Relaxed structures from a DFT study of SiHBr3 adsorbed on Si-terminated TaSi2(10-12)

They can include metastable forms and reference structures, such as a clean host or a free molecule. Learned potentials proposed many of the starting structures, and made any amorphous part.

A slab (Br3HSi61Ta27), relaxed in rev-vdW-DF2 with the first 45 atoms held:
92
Lattice="14.3049 0 0 -4.6427 10.6756 0 0 0 25" pbc="T T F"
Si 10.787 1.638 6
Si 6.519 2.264 6.038
Si -0.298 5.197 6
Si 9.74 5.822 6.038
Si 2.923 8.755 6
Si -1.344 9.381 6.038
Si 13.721 0.529 6.488
Si 2.636 4.087 6.488
Si 5.857 7.646 6.488
Ta 8.317 0.564 6.88
Si 4.068 1.101 6.86
Ta 11.538 4.123 6.88
Si 7.289 4.66 6.86
Ta 0.454 7.681 6.88
Si 10.509 8.218 6.86
Ta 0.257 3.004 7.31
Ta 3.478 6.563 7.31
Ta 6.698 10.121 7.31
Ta 1.67 0.107 7.74
Ta 4.891 3.665 7.74
Ta 8.112 7.224 7.74
Si 9.069 3.049 7.759
Si -2.015 6.607 7.759
Si 1.205 10.166 7.759
Si 12.182 1.921 8.132
Si 1.098 5.48 8.132
Si 4.319 9.038 8.132
Si 6.761 2.045 8.581
Si 2.493 2.671 8.62
Si 9.981 5.604 8.581
Si 5.714 6.229 8.62
Si -1.103 9.162 8.581
Si 8.935 9.788 8.62
Si 9.695 0.936 9.069
Si -1.389 4.494 9.069
Si 1.831 8.053 9.069
Si 0.042 1.508 9.442
Si 3.263 5.067 9.442
Si 6.483 8.625 9.442
Ta 4.291 0.971 9.461
Ta 7.512 4.53 9.461
Ta 10.733 8.088 9.461
Ta 10.536 3.411 9.891
Ta -0.548 6.97 9.891
Ta 2.672 10.528 9.891
Ta 11.949 0.515 10.302
Si 5.046 3.448 10.31
Ta 0.864 4.072 10.3
Si 8.265 7.001 10.309
Ta 4.085 7.634 10.303
Si -2.816 10.56 10.312
Si 8.179 2.328 10.694
Si 11.399 5.885 10.696
Si 0.316 9.442 10.716
Si 12.778 3.081 11.174
Si 1.691 6.646 11.175
Si 4.914 10.2 11.172
Si 2.705 2.461 11.254
Si 5.924 6.021 11.259
Si 9.144 9.581 11.257
Si 5.655 1.372 11.692
Si 8.868 4.921 11.715
Si -2.204 8.479 11.714
Ta 0.29 1.411 12.023
Ta 3.512 4.967 12.02
Ta 6.73 8.529 12.024
Si 10.404 1.925 12.208
Si -0.674 5.478 12.21
Si 2.539 9.047 12.228
Ta 3.322 0.24 12.392
Ta 6.545 3.794 12.385
Ta 9.761 7.352 12.378
Ta 7.915 0.921 12.837
Ta 11.133 4.466 12.836
Si 12.214 0.262 12.944
Si 1.125 3.806 12.943
Si 4.349 7.386 12.942
Ta 0.059 8.028 12.883
Si 4.156 2.672 13.237
Si 7.372 6.227 13.241
Si -3.7 9.785 13.237
Si 12.755 2.635 13.577
Si 8.865 3.315 13.62
Si 1.697 6.164 13.558
Si -2.254 6.851 13.583
Si 4.902 9.767 13.577
Si 1.001 10.501 13.604
H -0.123 8.287 14.973
Si 0.332 7.953 16.384
Br 2.494 8.34 16.66
Br -0.179 5.844 16.82
Br -0.864 9.329 17.639

A slab (Br3HSi61Ta27), relaxed in rev-vdW-DF2 with the first 45 atoms held:
92
Lattice="14.3049 0 0 -4.6427 10.6756 0 0 0 25" pbc="T T F"
Si 10.787 1.638 6
Si 6.519 2.264 6.038
Si -0.298 5.197 6
Si 9.74 5.822 6.038
Si 2.923 8.755 6
Si -1.344 9.381 6.038
Si 13.721 0.529 6.488
Si 2.636 4.087 6.488
Si 5.857 7.646 6.488
Ta 8.317 0.564 6.88
Si 4.068 1.101 6.86
Ta 11.538 4.123 6.88
Si 7.289 4.66 6.86
Ta 0.454 7.681 6.88
Si 10.509 8.218 6.86
Ta 0.257 3.004 7.31
Ta 3.478 6.563 7.31
Ta 6.698 10.121 7.31
Ta 1.67 0.107 7.74
Ta 4.891 3.665 7.74
Ta 8.112 7.224 7.74
Si 9.069 3.049 7.759
Si -2.015 6.607 7.759
Si 1.205 10.166 7.759
Si 12.182 1.921 8.132
Si 1.098 5.48 8.132
Si 4.319 9.038 8.132
Si 6.761 2.045 8.581
Si 2.493 2.671 8.62
Si 9.981 5.604 8.581
Si 5.714 6.229 8.62
Si -1.103 9.162 8.581
Si 8.935 9.788 8.62
Si 9.695 0.936 9.069
Si -1.389 4.494 9.069
Si 1.831 8.053 9.069
Si 0.042 1.508 9.442
Si 3.263 5.067 9.442
Si 6.483 8.625 9.442
Ta 4.291 0.971 9.461
Ta 7.512 4.53 9.461
Ta 10.733 8.088 9.461
Ta 10.536 3.411 9.891
Ta -0.548 6.97 9.891
Ta 2.672 10.528 9.891
Ta 11.95 0.515 10.302
Si 5.046 3.442 10.312
Ta 0.865 4.073 10.302
Si 8.268 6.999 10.312
Ta 4.086 7.632 10.3
Si -2.817 10.56 10.312
Si 8.178 2.325 10.697
Si 11.4 5.884 10.698
Si 0.315 9.443 10.697
Si 12.777 3.085 11.175
Si 1.692 6.642 11.172
Si 4.913 10.198 11.168
Si 2.702 2.46 11.262
Si 5.92 6.019 11.262
Si 9.143 9.576 11.259
Si 5.648 1.361 11.714
Si 8.871 4.917 11.711
Si -2.215 8.478 11.715
Ta 0.288 1.411 12.024
Ta 3.508 4.97 12.02
Ta 6.729 8.527 12.021
Si 10.402 1.928 12.21
Si -0.68 5.485 12.212
Si 2.539 9.043 12.213
Ta 3.324 0.231 12.388
Ta 6.546 3.788 12.385
Ta 9.766 7.347 12.387
Ta 7.915 0.916 12.838
Ta 11.134 4.474 12.841
Ta 0.05 8.032 12.84
Si 12.208 0.265 12.945
Si 1.127 3.827 12.944
Si 4.342 7.39 12.94
Si 4.159 2.671 13.241
Si 7.385 6.225 13.237
Si -3.71 9.785 13.241
Si 12.762 2.644 13.578
Si 8.864 3.316 13.623
Si 1.692 6.213 13.575
Si -2.217 6.873 13.622
Si 4.918 9.78 13.572
Si 1.003 10.434 13.623
Br 4.872 5.449 16.412
Br 6.588 8.636 16.603
Br 2.962 8.512 16.725
Si 4.83 7.474 17.31
H 4.893 7.365 18.783

A slab (Br3HSi61Ta27), relaxed in rev-vdW-DF2 with the first 45 atoms held:
92
Lattice="14.3049 0 0 -4.6427 10.6756 0 0 0 25" pbc="T T F"
Si 10.787 1.638 6
Si 6.519 2.264 6.038
Si -0.298 5.197 6
Si 9.74 5.822 6.038
Si 2.923 8.755 6
Si -1.344 9.381 6.038
Si 13.721 0.529 6.488
Si 2.636 4.087 6.488
Si 5.857 7.646 6.488
Ta 8.317 0.564 6.88
Si 4.068 1.101 6.86
Ta 11.538 4.123 6.88
Si 7.289 4.66 6.86
Ta 0.454 7.681 6.88
Si 10.509 8.218 6.86
Ta 0.257 3.004 7.31
Ta 3.478 6.563 7.31
Ta 6.698 10.121 7.31
Ta 1.67 0.107 7.74
Ta 4.891 3.665 7.74
Ta 8.112 7.224 7.74
Si 9.069 3.049 7.759
Si -2.015 6.607 7.759
Si 1.205 10.166 7.759
Si 12.182 1.921 8.132
Si 1.098 5.48 8.132
Si 4.319 9.038 8.132
Si 6.761 2.045 8.581
Si 2.493 2.671 8.62
Si 9.981 5.604 8.581
Si 5.714 6.229 8.62
Si -1.103 9.162 8.581
Si 8.935 9.788 8.62
Si 9.695 0.936 9.069
Si -1.389 4.494 9.069
Si 1.831 8.053 9.069
Si 0.042 1.508 9.442
Si 3.263 5.067 9.442
Si 6.483 8.625 9.442
Ta 4.291 0.971 9.461
Ta 7.512 4.53 9.461
Ta 10.733 8.088 9.461
Ta 10.536 3.411 9.891
Ta -0.548 6.97 9.891
Ta 2.672 10.528 9.891
Ta 11.949 0.513 10.299
Si 5.044 3.442 10.309
Ta 0.864 4.075 10.303
Si 8.268 7.002 10.312
Ta 4.086 7.632 10.302
Si -2.818 10.565 10.31
Si 8.178 2.326 10.696
Si 11.401 5.884 10.715
Si 0.316 9.445 10.694
Si 12.775 3.087 11.174
Si 1.694 6.642 11.172
Si 4.915 10.198 11.174
Si 2.703 2.462 11.259
Si 5.923 6.022 11.258
Si 9.146 9.578 11.255
Si 5.648 1.362 11.715
Si 8.881 4.921 11.713
Si -2.208 8.49 11.692
Ta 0.29 1.409 12.021
Ta 3.509 4.971 12.024
Ta 6.731 8.528 12.023
Si 10.41 1.918 12.211
Si -0.681 5.49 12.228
Si 2.541 9.042 12.209
Ta 3.324 0.235 12.385
Ta 6.541 3.793 12.377
Ta 9.764 7.357 12.393
Ta 7.912 0.907 12.836
Ta 0.052 8.038 12.837
Si 12.209 0.248 12.943
Si 1.128 3.828 12.942
Ta 11.144 4.47 12.883
Si 4.351 7.379 12.944
Si 4.151 2.668 13.241
Si 7.385 6.226 13.237
Si -3.708 9.79 13.237
Si 12.783 2.607 13.557
Si 8.831 3.293 13.583
Si 1.681 6.209 13.576
Si -2.219 6.942 13.604
Si 4.891 9.752 13.577
Si 1.001 10.432 13.62
H 10.971 4.73 14.973
Si 11.408 4.393 16.387
Br -0.739 4.789 16.676
Br 10.904 2.28 16.812
Br 10.191 5.759 17.631

A slab (Br3HSi61Ta27), relaxed in rev-vdW-DF2 with the first 45 atoms held:
92
Lattice="14.3049 0 0 -4.6427 10.6756 0 0 0 25" pbc="T T F"
Si 10.787 1.638 6
Si 6.519 2.264 6.038
Si -0.298 5.197 6
Si 9.74 5.822 6.038
Si 2.923 8.755 6
Si -1.344 9.381 6.038
Si 13.721 0.529 6.488
Si 2.636 4.087 6.488
Si 5.857 7.646 6.488
Ta 8.317 0.564 6.88
Si 4.068 1.101 6.86
Ta 11.538 4.123 6.88
Si 7.289 4.66 6.86
Ta 0.454 7.681 6.88
Si 10.509 8.218 6.86
Ta 0.257 3.004 7.31
Ta 3.478 6.563 7.31
Ta 6.698 10.121 7.31
Ta 1.67 0.107 7.74
Ta 4.891 3.665 7.74
Ta 8.112 7.224 7.74
Si 9.069 3.049 7.759
Si -2.015 6.607 7.759
Si 1.205 10.166 7.759
Si 12.182 1.921 8.132
Si 1.098 5.48 8.132
Si 4.319 9.038 8.132
Si 6.761 2.045 8.581
Si 2.493 2.671 8.62
Si 9.981 5.604 8.581
Si 5.714 6.229 8.62
Si -1.103 9.162 8.581
Si 8.935 9.788 8.62
Si 9.695 0.936 9.069
Si -1.389 4.494 9.069
Si 1.831 8.053 9.069
Si 0.042 1.508 9.442
Si 3.263 5.067 9.442
Si 6.483 8.625 9.442
Ta 4.291 0.971 9.461
Ta 7.512 4.53 9.461
Ta 10.733 8.088 9.461
Ta 10.536 3.411 9.891
Ta -0.548 6.97 9.891
Ta 2.672 10.528 9.891
Ta 11.949 0.514 10.302
Si 5.047 3.441 10.312
Ta 0.865 4.074 10.3
Si 8.268 7.001 10.312
Ta 4.086 7.632 10.302
Si -2.817 10.559 10.312
Si 8.179 2.326 10.698
Si 11.399 5.884 10.697
Si 0.315 9.442 10.697
Si 12.777 3.083 11.172
Si 1.693 6.639 11.168
Si 4.914 10.202 11.175
Si 2.699 2.46 11.262
Si 5.922 6.018 11.259
Si 9.143 9.577 11.262
Si 5.651 1.358 11.711
Si 8.869 4.919 11.715
Si -2.215 8.478 11.714
Ta 0.287 1.412 12.02
Ta 3.508 4.969 12.021
Ta 6.729 8.528 12.024
Si 10.404 1.927 12.212
Si -0.682 5.485 12.212
Si 2.539 9.045 12.21
Ta 3.326 0.23 12.385
Ta 6.545 3.788 12.387
Ta 9.765 7.348 12.388
Ta 7.913 0.915 12.841
Ta 11.134 4.474 12.84
Ta 0.051 8.033 12.838
Si 12.211 0.269 12.944
Si 1.121 3.831 12.94
Si 4.345 7.382 12.945
Si 4.164 2.666 13.237
Si 7.374 6.226 13.241
Si -3.705 9.788 13.241
Si 12.776 2.654 13.575
Si 8.868 3.315 13.622
Si 1.697 6.221 13.572
Si -2.218 6.875 13.623
Si 4.898 9.761 13.578
Si 1.001 10.433 13.623
Br 1.651 1.888 16.411
Br 3.368 5.074 16.604
Br -0.257 4.952 16.724
Si 1.609 3.913 17.309
H 1.671 3.804 18.783

A slab (Br3HSi61Ta27), relaxed in rev-vdW-DF2 with the first 45 atoms held:
92
Lattice="14.3049 0 0 -4.6427 10.6756 0 0 0 25" pbc="T T F"
Si 10.787 1.638 6
Si 6.519 2.264 6.038
Si -0.298 5.197 6
Si 9.74 5.822 6.038
Si 2.923 8.755 6
Si -1.344 9.381 6.038
Si 13.721 0.529 6.488
Si 2.636 4.087 6.488
Si 5.857 7.646 6.488
Ta 8.317 0.564 6.88
Si 4.068 1.101 6.86
Ta 11.538 4.123 6.88
Si 7.289 4.66 6.86
Ta 0.454 7.681 6.88
Si 10.509 8.218 6.86
Ta 0.257 3.004 7.31
Ta 3.478 6.563 7.31
Ta 6.698 10.121 7.31
Ta 1.67 0.107 7.74
Ta 4.891 3.665 7.74
Ta 8.112 7.224 7.74
Si 9.069 3.049 7.759
Si -2.015 6.607 7.759
Si 1.205 10.166 7.759
Si 12.182 1.921 8.132
Si 1.098 5.48 8.132
Si 4.319 9.038 8.132
Si 6.761 2.045 8.581
Si 2.493 2.671 8.62
Si 9.981 5.604 8.581
Si 5.714 6.229 8.62
Si -1.103 9.162 8.581
Si 8.935 9.788 8.62
Si 9.695 0.936 9.069
Si -1.389 4.494 9.069
Si 1.831 8.053 9.069
Si 0.042 1.508 9.442
Si 3.263 5.067 9.442
Si 6.483 8.625 9.442
Ta 4.291 0.971 9.461
Ta 7.512 4.53 9.461
Ta 10.733 8.088 9.461
Ta 10.536 3.411 9.891
Ta -0.548 6.97 9.891
Ta 2.672 10.528 9.891
Ta 11.949 0.515 10.303
Si 5.047 3.442 10.312
Ta 0.865 4.072 10.3
Si 8.268 7 10.313
Ta 4.086 7.632 10.301
Si -2.817 10.559 10.312
Si 8.178 2.326 10.698
Si 11.398 5.885 10.7
Si 0.315 9.442 10.697
Si 12.778 3.084 11.169
Si 1.693 6.64 11.17
Si 4.914 10.201 11.175
Si 2.702 2.46 11.261
Si 5.922 6.018 11.26
Si 9.144 9.576 11.26
Si 5.648 1.36 11.715
Si 8.87 4.918 11.715
Si -2.215 8.478 11.712
Ta 0.288 1.41 12.02
Ta 3.509 4.969 12.024
Ta 6.729 8.528 12.024
Si 10.402 1.925 12.206
Si -0.682 5.483 12.208
Si 2.539 9.044 12.21
Ta 3.324 0.23 12.388
Ta 6.545 3.789 12.387
Ta 9.765 7.347 12.389
Ta 7.913 0.914 12.84
Ta 11.136 4.47 12.84
Ta 0.049 8.033 12.84
Si 12.211 0.261 12.947
Si 1.125 3.826 12.939
Si 4.347 7.385 12.942
Si 4.155 2.667 13.242
Si 7.379 6.226 13.239
Si -3.708 9.787 13.242
Si 12.758 2.63 13.567
Si 8.867 3.312 13.621
Si 1.7 6.222 13.572
Si -2.222 6.88 13.62
Si 4.9 9.762 13.578
Si 1.002 10.431 13.622
H -0.383 5.07 15.357
Br -0.075 2.374 16.734
Si -0.622 4.537 16.719
Br 11.546 4.778 17.245
Br 0.666 5.63 18.149
